Relaxed structures from a DFT study of Te on Ge's site at the extrinsic stacking fault on (111) in Ge (Fd-3m)

They can include metastable forms and reference structures, such as a clean host or a free molecule. Learned potentials proposed many of the starting structures, and made any amorphous part.

A guest at one site (Ge167Te), relaxed in r2SCAN:
168
Lattice="12.042 -6.9525 0 0 13.9049 0 0 0 22.9869" pbc="T T T"
Te 0 -0.001 2.25
Ge 6.021 -3.476 2.422
Ge 10.008 -3.452 2.426
Ge 4.05 0.01 2.426
Ge 8.029 0 2.417
Ge 10.027 3.44 2.426
Ge 2.034 3.501 2.426
Ge 6.022 3.476 2.422
Ge 0.001 6.951 2.422
Ge 4.015 6.953 2.417
Ge 7.994 6.963 2.426
Ge 2.015 10.392 2.426
Ge 8.022 -4.632 3.263
Ge 2.136 -1.233 3.333
Ge 6.036 -1.167 3.261
Ge 10.036 -1.143 3.261
Ge 4.021 2.321 3.263
Ge 8.015 2.31 3.261
Ge 0.001 2.466 3.333
Ge 9.907 5.719 3.335
Ge 2.009 5.81 3.261
Ge 6.008 5.785 3.261
Ge 0.001 9.262 3.263
Ge 4.029 9.262 3.261
Ge 8.02 -4.631 5.717
Ge 6.025 -1.159 5.716
Ge 10.032 -1.157 5.716
Ge 4.022 2.322 5.717
Ge 8.027 2.313 5.717
Ge 2.01 5.796 5.716
Ge 6.017 5.794 5.717
Ge 0 9.26 5.717
Ge 4.015 9.265 5.716
Ge 2.01 -1.161 5.77
Ge 0 2.32 5.77
Ge 10.032 5.791 5.771
Ge 8.029 -2.316 6.544
Ge 6.023 1.157 6.544
Ge 10.035 1.158 6.544
Ge 4.014 4.636 6.544
Ge 2.009 8.111 6.544
Ge 6.021 8.11 6.544
Ge 10.021 -5.786 6.555
Ge 4.029 -2.326 6.552
Ge 2.022 1.167 6.555
Ge 8.014 4.626 6.553
Ge 0.001 4.651 6.552
Ge 0.001 11.571 6.555
Ge 10.033 -5.793 9.032
Ge 4.019 -2.321 9.029
Ge 8.029 -2.319 9.02
Ge 2.01 1.16 9.032
Ge 6.021 1.158 9.02
Ge 10.036 1.159 9.02
Ge 0 4.64 9.029
Ge 4.014 4.634 9.02
Ge 8.024 4.632 9.03
Ge 2.007 8.111 9.02
Ge 6.022 8.111 9.02
Ge 0.001 11.584 9.032
Ge 8.024 -4.634 9.847
Ge 2.009 -1.161 9.845
Ge 6.024 -1.157 9.842
Ge 10.031 -1.158 9.842
Ge 0 2.319 9.845
Ge 4.017 2.319 9.847
Ge 8.028 2.312 9.842
Ge 2.011 5.794 9.842
Ge 6.017 5.796 9.842
Ge 10.032 5.791 9.845
Ge 0 9.265 9.847
Ge 4.013 9.265 9.842
Ge 8.026 -4.633 12.298
Ge 2.008 -1.158 12.297
Ge 6.022 -1.154 12.291
Ge 10.033 -1.161 12.291
Ge 0.002 2.317 12.297
Ge 4.019 2.32 12.298
Ge 8.034 2.315 12.291
Ge 2.012 5.791 12.291
Ge 6.023 5.799 12.291
Ge 10.037 5.794 12.297
Ge 0.002 9.267 12.298
Ge 4.011 9.268 12.291
Ge 6.013 -3.472 13.102
Ge 10.036 -3.477 13.115
Ge 0.001 0 13.121
Ge 4.015 0 13.115
Ge 8.029 0 13.117
Ge 2.008 3.476 13.115
Ge 6.031 3.481 13.103
Ge 10.036 3.476 13.115
Ge 0.001 6.942 13.102
Ge 4.015 6.952 13.117
Ge 8.029 6.952 13.115
Ge 2.008 10.428 13.115
Ge 6.006 -3.468 15.574
Ge 10.034 -3.48 15.592
Ge 0.001 0 15.601
Ge 4.013 0.003 15.592
Ge 8.029 0 15.594
Ge 2.009 3.473 15.592
Ge 6.037 3.485 15.574
Ge 10.04 3.476 15.592
Ge 0.001 6.934 15.574
Ge 4.015 6.952 15.594
Ge 8.031 6.955 15.592
Ge 2.004 10.429 15.592
Ge 8.007 -4.622 16.382
Ge 2.009 -1.159 16.426
Ge 6.02 -1.156 16.412
Ge 10.035 -1.163 16.411
Ge 0.002 2.318 16.426
Ge 4.037 2.33 16.382
Ge 8.034 2.319 16.412
Ge 2.01 5.79 16.412
Ge 6.026 5.797 16.412
Ge 10.037 5.794 16.426
Ge 0.001 9.244 16.382
Ge 4.011 9.271 16.411
Ge 7.998 -4.618 18.822
Ge 4.042 2.333 18.821
Ge 0.001 9.234 18.822
Ge 6.018 -1.151 18.87
Ge 10.031 -1.167 18.87
Ge 1.991 -1.15 18.888
Ge 0 2.298 18.888
Ge 8.037 2.317 18.87
Ge 2.013 5.786 18.87
Ge 6.026 5.801 18.87
Ge 10.053 5.803 18.887
Ge 4.005 9.27 18.87
Ge 9.987 -5.765 19.675
Ge 4.007 -2.313 19.674
Ge 8.018 -2.318 19.671
Ge 10.042 1.148 19.671
Ge 2.054 1.185 19.677
Ge 6.026 1.17 19.67
Ge 0.001 4.626 19.674
Ge 4.027 4.633 19.67
Ge 8.038 4.64 19.674
Ge 2.002 8.102 19.671
Ge 6.016 8.121 19.671
Ge 0.001 11.53 19.675
Ge 0.002 0 21.776
Ge 9.974 -5.758 22.138
Ge 4.015 -2.317 22.135
Ge 8.021 -2.311 22.133
Ge 10.033 1.148 22.133
Ge 2.069 1.194 22.141
Ge 6.032 1.163 22.132
Ge 0.001 4.635 22.135
Ge 4.024 4.642 22.132
Ge 8.03 4.635 22.135
Ge 2.01 8.1 22.133
Ge 6.011 8.114 22.133
Ge 0.001 11.516 22.138
Ge 8.028 0 22.944
Ge 4.015 6.952 22.944
Ge 6.021 -3.476 22.951
Ge 10.025 -3.458 22.958
Ge 4.036 0.001 22.958
Ge 2.02 3.494 22.958
Ge 6.024 3.477 22.951
Ge 10.026 3.457 22.958
Ge 0.001 6.951 22.951
Ge 8.008 6.953 22.958
Ge 2.018 10.41 22.958

A guest at one site (Ge167Te), relaxed in r2SCAN:
168
Lattice="12.042 -6.9525 0 0 13.9049 0 0 0 22.9869" pbc="T T T"
Ge 10.017 -3.455 2.427
Ge 4.061 0.035 2.419
Ge 7.997 -0.043 2.431
Ge 12.023 -0.006 2.434
Ge 10.054 3.414 2.403
Ge 2.062 3.498 2.419
Ge 6.055 3.495 2.447
Ge 3.962 6.946 2.431
Ge 7.984 6.999 2.403
Ge 2.017 10.402 2.427
Ge 6.007 10.414 2.434
Te 11.892 6.866 2.486
Ge 8.042 2.27 3.235
Ge 5.987 5.828 3.235
Ge 8.023 -4.619 3.259
Ge 2.154 -1.211 3.296
Ge 6.011 -1.192 3.257
Ge 10.019 -1.151 3.259
Ge 4.048 2.336 3.265
Ge 0.029 2.47 3.296
Ge 1.974 5.801 3.257
Ge 0.012 9.257 3.259
Ge 4.013 9.251 3.259
Ge 9.088 5.246 3.647
Ge 8.027 -4.635 5.718
Ge 2.023 -1.157 5.748
Ge 6.028 -1.155 5.713
Ge 10.034 -1.156 5.715
Ge 0.01 2.329 5.748
Ge 4.034 2.328 5.721
Ge 8.037 2.338 5.699
Ge 2.014 5.797 5.713
Ge 6.044 5.79 5.699
Ge 0.001 9.268 5.718
Ge 4.017 9.266 5.715
Ge 10.064 5.81 5.782
Ge 4.034 -2.323 6.542
Ge 8.031 -2.319 6.536
Ge 2.028 1.17 6.54
Ge 6.043 1.164 6.535
Ge 10.029 1.163 6.537
Ge 0.006 4.654 6.542
Ge 4.03 4.65 6.535
Ge 2.008 8.114 6.536
Ge 6.022 8.102 6.537
Ge 10.04 -5.775 6.555
Ge 8.043 4.643 6.579
Ge 0.019 11.582 6.555
Ge 10.036 -5.79 9.03
Ge 8.028 -2.318 9.016
Ge 12.04 -2.317 9.023
Ge 2.01 1.16 9.021
Ge 6.024 1.156 9.016
Ge 10.032 1.16 9.017
Ge 4.014 4.638 9.016
Ge 2.007 8.11 9.016
Ge 6.022 8.107 9.017
Ge 0.004 11.585 9.03
Ge 4.015 11.584 9.023
Ge 8.004 4.62 9.051
Ge 2.008 -1.158 9.841
Ge 6.021 -1.16 9.837
Ge 10.031 -1.157 9.837
Ge 0.002 2.317 9.841
Ge 4.018 2.319 9.835
Ge 2.007 5.793 9.837
Ge 10.024 5.787 9.836
Ge -0.001 9.265 9.841
Ge 4.014 9.265 9.837
Ge 8.024 9.27 9.841
Ge 8.024 2.307 9.857
Ge 6.011 5.795 9.857
Ge 2.01 -1.157 12.292
Ge 6.023 -1.16 12.29
Ge 10.035 -1.16 12.29
Ge 0.004 2.318 12.292
Ge 4.016 2.318 12.288
Ge 8.028 2.307 12.301
Ge 12.041 2.314 12.292
Ge 2.008 5.795 12.29
Ge 6.012 5.798 12.301
Ge 10.039 5.796 12.287
Ge 4.013 9.269 12.29
Ge 8.025 9.269 12.292
Ge 10.035 -3.479 13.106
Ge 0.001 0 13.112
Ge 4.017 0.001 13.109
Ge 8.028 -0.007 13.119
Ge 2.01 3.477 13.109
Ge 6.022 3.476 13.108
Ge 10.033 3.477 13.107
Ge -0.001 6.949 13.111
Ge 8.028 6.95 13.107
Ge 4.009 6.955 13.119
Ge 2.005 10.429 13.106
Ge 6.018 10.428 13.111
Ge 10.035 -3.479 15.583
Ge 0.002 0.001 15.589
Ge 4.018 0.001 15.586
Ge 8.028 -0.005 15.595
Ge 12.04 -0.004 15.588
Ge 2.01 3.478 15.586
Ge 6.023 3.476 15.585
Ge 10.034 3.475 15.584
Ge 4.01 6.954 15.595
Ge 8.027 6.951 15.584
Ge 2.005 10.429 15.583
Ge 6.017 10.428 15.588
Ge 2.011 -1.158 16.404
Ge 6.021 -1.161 16.412
Ge 10.034 -1.164 16.408
Ge 0.004 2.319 16.404
Ge 4.018 2.319 16.403
Ge 8.029 2.316 16.407
Ge 2.006 5.794 16.413
Ge 6.021 5.794 16.407
Ge 10.036 5.794 16.406
Ge -0.001 9.269 16.403
Ge 4.009 9.271 16.408
Ge 8.027 9.269 16.403
Ge 2.014 -1.16 18.859
Ge 6.024 -1.158 18.866
Ge 10.038 -1.164 18.86
Ge 0.003 2.323 18.859
Ge 4.025 2.323 18.855
Ge 8.03 2.318 18.862
Ge 12.038 2.31 18.856
Ge 2.01 5.795 18.866
Ge 6.023 5.794 18.862
Ge 10.033 5.792 18.862
Ge 4.011 9.274 18.86
Ge 8.021 9.269 18.856
Ge 10.036 -5.791 19.663
Ge 4.019 -2.317 19.682
Ge 8.031 -2.322 19.677
Ge 2.016 1.163 19.659
Ge 6.026 1.16 19.681
Ge 10.033 1.15 19.675
Ge 0.004 4.638 19.682
Ge 4.018 4.637 19.681
Ge 8.028 4.634 19.684
Ge 2.006 8.115 19.677
Ge 6.013 8.113 19.675
Ge 0.004 11.586 19.663
Ge 10.014 -5.775 22.118
Ge 4.025 -2.321 22.138
Ge 8.027 -2.319 22.133
Ge 2.061 1.189 22.115
Ge 6.038 1.165 22.137
Ge 10.033 1.151 22.128
Ge 0.003 4.645 22.138
Ge 4.029 4.645 22.137
Ge 8.028 4.634 22.14
Ge 2.006 8.11 22.133
Ge 6.014 8.112 22.128
Ge 0.007 11.559 22.118
Ge 0.03 0.017 22.791
Ge 10.037 3.467 22.944
Ge 8.022 6.958 22.944
Ge 10.042 -3.465 22.957
Ge 4.037 -0.003 22.951
Ge 8.031 -0.011 22.962
Ge 2.017 3.497 22.951
Ge 6.025 3.478 22.974
Ge -0.001 6.96 22.963
Ge 4.007 6.96 22.962
Ge 2.021 10.428 22.957
Ge 6.028 10.423 22.963

A guest at one site (Ge167Te), relaxed in r2SCAN:
168
Lattice="12.042 -6.9525 0 0 13.9049 0 0 0 22.9869" pbc="T T T"
Ge 9.99 -3.436 2.423
Ge 4.068 0.015 2.424
Ge 8.03 -0.002 2.428
Ge 10.022 3.417 2.424
Ge 2.05 3.51 2.424
Ge 6.027 3.476 2.436
Ge -0.001 6.941 2.436
Ge 4.016 6.95 2.428
Ge 7.973 6.966 2.424
Ge 2.022 10.364 2.423
Ge 6.014 10.428 2.436
Te -0.001 13.901 2.44
Ge 6.039 -1.167 3.26
Ge 10.03 -1.138 3.264
Ge 4.023 2.319 3.271
Ge 8.014 2.299 3.262
Ge 2.012 5.809 3.26
Ge 6.001 5.786 3.262
Ge 4.032 9.25 3.264
Ge -0.001 9.255 3.269
Ge 8.017 9.272 3.269
Ge 12.038 -4.363 3.354
Ge 9.798 5.654 3.36
Ge 2.244 12.601 3.354
Ge 8.02 -4.63 5.722
Ge 6.022 -1.16 5.714
Ge 10.038 -1.161 5.716
Ge 4.029 2.323 5.723
Ge 8.033 2.316 5.715
Ge 2.01 5.79 5.714
Ge 6.025 5.794 5.715
Ge 0.003 9.256 5.722
Ge 4.016 9.268 5.716
Ge 2.025 -1.168 5.772
Ge 0.004 2.333 5.772
Ge 10.022 5.783 5.777
Ge 10.025 -5.787 6.546
Ge 8.031 -2.313 6.543
Ge 2.025 1.166 6.546
Ge 6.03 1.155 6.543
Ge 10.035 1.155 6.545
Ge 4.019 4.64 6.543
Ge 2.015 8.106 6.543
Ge 6.021 8.108 6.545
Ge 0.004 11.571 6.546
Ge 4.035 -2.329 6.564
Ge 8.012 4.622 6.566
Ge 0.003 4.654 6.564
Ge 8.028 -2.319 9.023
Ge 12.04 -2.31 9.042
Ge 2.007 1.155 9.028
Ge 6.021 1.154 9.023
Ge 10.033 1.155 9.025
Ge 4.013 4.633 9.023
Ge 8.015 4.624 9.043
Ge 2.008 8.107 9.023
Ge 6.02 8.106 9.025
Ge 10.033 8.108 9.028
Ge -0.001 11.583 9.028
Ge 4.022 11.577 9.042
Ge 6.026 -1.16 9.849
Ge -0.001 2.317 9.843
Ge 4.016 2.315 9.842
Ge 2.011 5.794 9.849
Ge 10.03 5.788 9.842
Ge 0 9.263 9.843
Ge 8.025 9.268 9.843
Ge 2.009 12.74 9.843
Ge 10.029 -1.158 9.85
Ge 8.026 2.306 9.851
Ge 6.013 5.793 9.851
Ge 4.014 9.259 9.85
Ge 6.025 -1.159 12.297
Ge 10.031 -1.161 12.296
Ge 0.001 2.314 12.292
Ge 4.016 2.315 12.294
Ge 8.029 2.31 12.296
Ge 2.012 5.792 12.297
Ge 6.018 5.794 12.296
Ge 10.035 5.79 12.293
Ge 0.001 9.265 12.295
Ge 4.013 9.262 12.296
Ge 8.027 9.268 12.295
Ge 2.007 12.743 12.292
Ge 10.036 -3.478 13.11
Ge 4.015 -0.003 13.11
Ge 8.029 -0.003 13.122
Ge 2.008 3.474 13.11
Ge 6.025 3.475 13.108
Ge 10.035 3.472 13.11
Ge 0 6.945 13.109
Ge 4.015 6.95 13.122
Ge 8.028 6.949 13.11
Ge 2.009 10.426 13.11
Ge 6.018 10.427 13.109
Ge 0 13.902 13.113
Ge 10.032 -3.48 15.589
Ge 4.012 -0.004 15.588
Ge 8.025 -0.005 15.598
Ge 12.039 -0.01 15.586
Ge 2.006 3.472 15.588
Ge 6.024 3.474 15.585
Ge 10.032 3.47 15.588
Ge 4.011 6.947 15.598
Ge 8.024 6.948 15.588
Ge 12.04 6.948 15.592
Ge 2.005 10.422 15.589
Ge 6.013 10.426 15.586
Ge 12.04 -4.638 16.409
Ge 6.019 -1.163 16.411
Ge 10.033 -1.164 16.413
Ge 4.019 2.317 16.397
Ge 8.027 2.313 16.413
Ge 12.04 2.306 16.397
Ge 2.005 5.789 16.411
Ge 6.019 5.79 16.413
Ge 10.032 5.789 16.407
Ge 4.012 9.266 16.413
Ge 8.021 9.269 16.397
Ge 2.006 12.741 16.409
Ge 8.016 -4.628 18.845
Ge 4.03 2.323 18.844
Ge 0.003 9.25 18.845
Ge 6.023 -1.161 18.864
Ge 10.035 -1.161 18.865
Ge 0.001 2.318 18.863
Ge 8.029 2.314 18.865
Ge 2.009 5.791 18.864
Ge 6.022 5.791 18.865
Ge 10.034 5.79 18.861
Ge 4.015 9.266 18.865
Ge 2.011 12.742 18.863
Ge 10.024 -5.789 19.65
Ge 2.022 1.164 19.649
Ge 0.002 11.57 19.65
Ge 8.029 -2.318 19.676
Ge 6.024 1.157 19.675
Ge 10.037 1.155 19.676
Ge 0.001 4.635 19.677
Ge 4.017 4.633 19.675
Ge 8.028 4.631 19.678
Ge 2.009 8.107 19.676
Ge 6.022 8.11 19.676
Ge 4.018 11.583 19.677
Ge 9.995 -5.771 22.1
Ge 4.025 -2.325 22.133
Ge 8.025 -2.316 22.133
Ge 2.053 1.182 22.099
Ge 6.028 1.159 22.132
Ge 10.036 1.152 22.133
Ge 0.002 4.643 22.133
Ge 4.02 4.636 22.132
Ge 8.02 4.627 22.133
Ge 2.01 8.103 22.133
Ge 6.019 8.11 22.133
Ge 0.002 11.537 22.1
Ge 0.006 0 22.685
Ge 6.028 -3.481 22.965
Ge 10.041 -3.465 22.952
Ge 4.027 -0.01 22.953
Ge 8.031 -0.001 22.958
Ge 2.007 3.487 22.953
Ge 6.019 3.471 22.965
Ge 10.025 3.471 22.953
Ge 8.022 6.941 22.953
Ge 0.002 6.956 22.965
Ge 4.018 6.951 22.958
Ge 2.023 10.422 22.952

A guest at one site (Ge167Te), relaxed in r2SCAN:
168
Lattice="12.042 -6.9525 0 0 13.9049 0 0 0 22.9869" pbc="T T T"
Ge 6.018 -3.475 -0.002
Ge 10.024 -3.407 0.039
Ge 4.081 -0.023 0.039
Ge 9.982 3.431 0.039
Ge 2.021 3.545 0.039
Ge 6.027 3.479 -0.001
Ge 0 6.949 -0.002
Ge 7.963 6.929 0.04
Ge 2.062 10.384 0.039
Ge 12.041 6.951 2.21
Ge 6.02 -3.476 2.457
Ge 10.058 -3.486 2.494
Ge 3.995 -0.016 2.494
Ge 8.028 0 2.454
Ge 1.984 3.467 2.494
Ge 6.023 3.477 2.457
Ge 10.032 3.5 2.494
Ge 8.048 6.937 2.494
Ge 0 6.951 2.457
Ge 4.014 6.952 2.454
Ge 2.01 10.453 2.494
Ge 8.029 -4.635 3.267
Ge 6.022 -1.159 3.275
Ge 10.036 -1.159 3.274
Ge 1.937 -1.118 3.269
Ge 0.001 2.236 3.269
Ge 4.015 2.317 3.267
Ge 8.029 2.318 3.275
Ge 2.008 5.794 3.275
Ge 6.022 5.794 3.275
Ge 10.106 5.834 3.271
Ge 0.001 9.27 3.267
Ge 4.015 9.271 3.274
Ge 8.032 -4.638 5.725
Ge 2.014 -1.163 5.719
Ge 6.023 -1.164 5.731
Ge 10.038 -1.155 5.731
Ge 0 2.325 5.719
Ge 4.01 2.314 5.725
Ge 8.023 2.318 5.731
Ge 2.004 5.797 5.731
Ge 6.019 5.788 5.731
Ge 10.028 5.789 5.72
Ge 0 9.274 5.725
Ge 4.019 9.27 5.731
Ge 10.042 -5.798 6.541
Ge 8.032 -2.319 6.544
Ge 2.001 1.155 6.541
Ge 6.018 1.157 6.543
Ge 10.036 1.162 6.544
Ge 4.012 4.633 6.543
Ge 2.008 8.115 6.544
Ge 6.025 8.109 6.544
Ge 0.001 11.595 6.541
Ge 4.015 -2.318 6.552
Ge 0 4.636 6.552
Ge 8.028 4.634 6.553
Ge 10.034 -5.793 9.018
Ge 4.019 -2.32 9.027
Ge 8.028 -2.319 9.02
Ge 2.009 1.159 9.018
Ge 6.021 1.159 9.02
Ge 10.037 1.159 9.02
Ge 0.001 4.64 9.027
Ge 4.015 4.634 9.02
Ge 8.025 4.632 9.028
Ge 2.007 8.111 9.02
Ge 6.022 8.112 9.02
Ge 0.001 11.586 9.018
Ge 8.028 -4.636 9.842
Ge 2.007 -1.159 9.838
Ge 6.023 -1.157 9.839
Ge 10.032 -1.159 9.839
Ge 0 2.317 9.838
Ge 4.013 2.317 9.842
Ge 8.029 2.314 9.839
Ge 2.01 5.794 9.839
Ge 6.019 5.795 9.839
Ge 10.035 5.793 9.838
Ge 0 9.27 9.842
Ge 4.013 9.267 9.839
Ge 8.027 -4.633 12.293
Ge 2.007 -1.157 12.289
Ge 6.024 -1.153 12.287
Ge 10.031 -1.16 12.287
Ge 0.002 2.316 12.289
Ge 4.018 2.319 12.293
Ge 8.034 2.314 12.287
Ge 2.014 5.792 12.287
Ge 6.022 5.799 12.287
Ge 10.038 5.795 12.289
Ge 0.002 9.268 12.293
Ge 4.011 9.267 12.287
Ge 6.013 -3.471 13.096
Ge 10.037 -3.476 13.108
Ge 0.001 0 13.115
Ge 4.014 -0.001 13.108
Ge 8.029 0 13.115
Ge 2.007 3.476 13.108
Ge 6.03 3.481 13.096
Ge 10.035 3.477 13.108
Ge 0.001 6.942 13.096
Ge 4.015 6.953 13.115
Ge 8.029 6.952 13.108
Ge 2.008 10.429 13.108
Ge 6.002 -3.465 15.567
Ge 10.033 -3.477 15.586
Ge 0.001 0 15.595
Ge 4.016 0.002 15.585
Ge 8.029 0 15.591
Ge 2.01 3.476 15.585
Ge 6.041 3.487 15.567
Ge 10.037 3.474 15.585
Ge 0.001 6.93 15.567
Ge 4.015 6.952 15.591
Ge 8.028 6.955 15.585
Ge 2.006 10.426 15.586
Ge 8.005 -4.621 16.369
Ge 2.01 -1.16 16.414
Ge 6.021 -1.155 16.411
Ge 10.035 -1.162 16.41
Ge 0.001 2.32 16.414
Ge 4.039 2.332 16.369
Ge 8.033 2.318 16.41
Ge 2.01 5.791 16.411
Ge 6.025 5.797 16.41
Ge 10.035 5.793 16.414
Ge 0.001 9.242 16.369
Ge 4.012 9.271 16.41
Ge 7.98 -4.607 18.808
Ge 4.062 2.345 18.809
Ge 0 9.213 18.809
Ge 2.011 -1.161 18.875
Ge 6.02 -1.151 18.869
Ge 10.029 -1.164 18.869
Ge 0 2.322 18.875
Ge 8.036 2.315 18.869
Ge 2.014 5.788 18.869
Ge 6.023 5.801 18.869
Ge 10.032 5.792 18.875
Ge 4.007 9.267 18.869
Ge 9.975 -5.758 19.615
Ge 2.068 1.193 19.617
Ge 0.001 11.517 19.615
Ge 4.019 -2.319 19.684
Ge 8.021 -2.315 19.685
Ge 10.037 1.15 19.685
Ge 6.028 1.165 19.684
Ge 0.001 4.639 19.684
Ge 4.024 4.637 19.684
Ge 8.026 4.633 19.684
Ge 2.006 8.103 19.685
Ge 6.015 8.117 19.685
Ge 9.765 -5.638 22.066
Ge 4.019 -2.319 22.142
Ge 8.01 -2.305 22.148
Te 0.001 0 22.053
Ge 10.033 1.136 22.148
Ge 6.042 1.169 22.147
Ge 2.277 1.314 22.068
Ge 0.001 4.639 22.142
Ge 4.034 4.647 22.147
Ge 8.026 4.633 22.141
Ge 2.009 8.088 22.148
Ge 6.001 8.12 22.148
Ge 0.001 11.275 22.066
Ge 8.028 0 22.979
Ge 4.014 6.951 22.979

A guest at one site (Ge167Te), relaxed in r2SCAN:
168
Lattice="12.042 -6.9525 0 0 13.9049 0 0 0 22.9869" pbc="T T T"
Te 0.002 0 0.164
Ge 6.022 -3.477 2.447
Ge 10.023 -3.458 2.442
Ge 4.037 0.001 2.441
Ge 2.02 3.495 2.441
Ge 6.019 3.475 2.447
Ge 10.024 3.456 2.442
Ge 0.001 6.953 2.447
Ge 8.006 6.952 2.442
Ge 2.017 10.408 2.442
Ge 8.029 0 2.455
Ge 4.015 6.952 2.455
Ge 8.027 -4.635 3.264
Ge 2.069 -1.195 3.257
Ge 6.032 -1.163 3.265
Ge 10.034 -1.148 3.265
Ge 4.015 2.317 3.264
Ge 8.018 2.31 3.266
Ge 0 2.389 3.257
Ge 2.01 5.805 3.265
Ge 6.011 5.788 3.266
Ge 9.975 5.759 3.254
Ge 0 9.268 3.264
Ge 4.023 9.263 3.265
Ge 0 0 3.622
Ge 8.035 -4.64 5.724
Ge 2.059 -1.19 5.721
Ge 6.028 -1.171 5.725
Ge 10.042 -1.148 5.725
Ge 4.006 2.312 5.724
Ge 8.014 2.319 5.726
Ge 0 2.377 5.721
Ge 2 5.805 5.725
Ge 6.016 5.78 5.726
Ge 9.987 5.765 5.718
Ge 0 9.277 5.724
Ge 4.027 9.27 5.725
Ge 10.053 -5.803 6.511
Ge 8.04 -2.316 6.532
Ge 1.99 1.148 6.511
Ge 6.017 1.149 6.531
Ge 10.028 1.167 6.531
Ge 4.004 4.636 6.531
Ge 2.015 8.12 6.532
Ge 6.025 8.1 6.531
Ge 0.001 11.607 6.511
Ge 4.048 -2.337 6.58
Ge 7.999 4.617 6.581
Ge 0.001 4.673 6.58
Ge 10.037 -5.795 8.994
Ge 4.035 -2.33 9.042
Ge 8.032 -2.318 9.012
Ge 2.006 1.157 8.995
Ge 6.02 1.156 9.012
Ge 10.034 1.161 9.012
Ge 4.011 4.634 9.012
Ge 8.008 4.623 9.043
Ge 0 4.659 9.042
Ge 2.009 8.114 9.012
Ge 6.023 8.108 9.012
Ge 0 11.589 8.994
Ge 8.032 -4.638 9.826
Ge 2.011 -1.162 9.821
Ge 6.03 -1.158 9.844
Ge 10.028 -1.152 9.844
Ge 0 2.322 9.821
Ge 4.009 2.314 9.826
Ge 8.025 2.307 9.844
Ge 2.013 5.8 9.844
Ge 6.011 5.795 9.844
Ge 10.031 5.791 9.822
Ge 0 9.274 9.826
Ge 4.017 9.26 9.844
Ge 8.03 -4.635 12.278
Ge 2.008 -1.158 12.275
Ge 6.029 -1.155 12.292
Ge 10.031 -1.155 12.291
Ge 0.001 2.318 12.275
Ge 4.016 2.318 12.278
Ge 8.029 2.311 12.291
Ge 2.014 5.798 12.292
Ge 6.016 5.797 12.291
Ge 10.037 5.794 12.275
Ge 0.002 9.27 12.278
Ge 4.016 9.263 12.291
Ge 6.022 -3.476 13.1
Ge 10.036 -3.477 13.098
Ge 0.001 0 13.097
Ge 4.014 0 13.098
Ge 8.029 0 13.121
Ge 2.007 3.476 13.098
Ge 6.022 3.476 13.1
Ge 10.036 3.476 13.098
Ge 0.001 6.952 13.1
Ge 4.015 6.952 13.121
Ge 8.029 6.952 13.098
Ge 2.008 10.429 13.098
Ge 6.019 -3.475 15.578
Ge 10.033 -3.475 15.576
Ge 0.001 0 15.576
Ge 4.017 0.001 15.576
Ge 8.029 0 15.593
Ge 2.01 3.477 15.576
Ge 6.024 3.478 15.577
Ge 10.035 3.473 15.576
Ge 0 6.949 15.578
Ge 4.015 6.952 15.593
Ge 8.026 6.954 15.576
Ge 2.008 10.425 15.576
Ge 8.026 -4.633 16.395
Ge 2.01 -1.16 16.391
Ge 6.021 -1.159 16.404
Ge 10.038 -1.16 16.404
Ge 0.001 2.32 16.391
Ge 4.019 2.32 16.394
Ge 8.03 2.319 16.404
Ge 2.007 5.793 16.404
Ge 6.024 5.794 16.404
Ge 10.035 5.793 16.391
Ge 0.001 9.266 16.395
Ge 4.015 9.272 16.404
Ge 8.014 -4.627 18.85
Ge 2.021 -1.167 18.845
Ge 0.001 2.333 18.845
Ge 4.03 2.326 18.848
Ge 10.021 5.785 18.845
Ge 0.001 9.253 18.85
Ge 6.021 -1.158 18.858
Ge 10.035 -1.16 18.858
Ge 8.03 2.317 18.858
Ge 2.008 5.792 18.858
Ge 6.022 5.794 18.858
Ge 4.013 9.27 18.858
Ge 10.033 -5.792 19.627
Ge 2.012 1.161 19.625
Ge 0.001 11.584 19.627
Ge 4.022 -2.321 19.682
Ge 8.027 -2.313 19.68
Ge 6.026 1.158 19.679
Ge 10.033 1.155 19.68
Ge 0.001 4.643 19.682
Ge 4.016 4.639 19.679
Ge 8.022 4.631 19.682
Ge 2.011 8.108 19.68
Ge 6.018 8.11 19.68
Ge 9.907 -5.72 22.066
Ge 4.02 -2.321 22.137
Ge 8.014 -2.31 22.136
Ge 10.035 1.142 22.136
Ge 2.136 1.232 22.064
Ge 6.035 1.167 22.136
Ge 0.001 4.641 22.137
Ge 4.029 4.642 22.136
Ge 8.023 4.632 22.137
Ge 2.007 8.095 22.136
Ge 6.007 8.119 22.136
Ge 0 11.439 22.066
Ge 6.022 -3.477 22.976
Ge 10.028 -3.441 22.974
Ge 4.05 -0.01 22.973
Ge 8.028 0 22.981
Ge 2.017 3.512 22.973
Ge 6.022 3.476 22.976
Ge 10.01 3.451 22.974
Ge 7.994 6.942 22.974
Ge 0.001 6.953 22.976
Ge 4.014 6.952 22.981
Ge 2.035 10.404 22.974
